Computed properties of YPbNI2 (P-6m2)

YPbNI2 was derived from YPbPI2 (P-6m2; itself a randomly generated crystal) by replacing P by N.

How was it computed?
The geometry is from rVV10 (our DFT code, 420 eV cutoff) under symmetry constraints.

Computing times, on virtual CPUs of a shared Intel Xeon (Granite Rapids) server
Method | k-points | One run
rVV10 (our DFT code) | 9×9×3 | 54 s on 1 CPU
revTPSS (VASP) | 9×9×3 | not given
One run is the wall time to compute the 5-atom cell from scratch, at fixed geometry with those k-points, plus any analysis of its bands, orbitals and charges, which differs between methods.

A machine-learned potential finds that this structure, once disturbed, distorts and gains at least 49 meV per atom. The density of states is a broadened average over interpolated bands, and can be 20% or more from the value at the Fermi level itself. The orbitals' densities at the program's own Fermi level add up to more than the rVV10 density of states. Two such values in three are over 10% too low, and some by half. The formation energy's elemental references include the I2 molecule. The geometry comes from the rVV10 functional, which tends to make lattice constants too large, by up to about 3%.

Where are the atoms?
{"space_group": "P-6m2 (No. 187)", "abc_angstrom": [3.954, 3.954, 11.095], "angles": [90, 90, 120], "sites": [["N", "1e", 0.6667, 0.3333, 0], ["Y", "1a", 0, 0, 0], ["I", "2i", 0.6667, 0.3333, 0.2824], ["Pb", "1d", 0.3333, 0.6667, 0.5]]}

What is known of its stability?
At 0 K, rVV10 finds it unstable, with imaginary vibration at the zone centre (down to 43i cm⁻¹).

What does the calculation predict?
Formation energy (eV/atom): rVV10 gives −0.839
Volume per atom (Å³): rVV10 gives 30.05
Density of states at E_F (states/eV per atom): rVV10 gives 0.25
Highest phonon at Γ (cm⁻¹): rVV10 gives 435

It has no band gap in rVV10.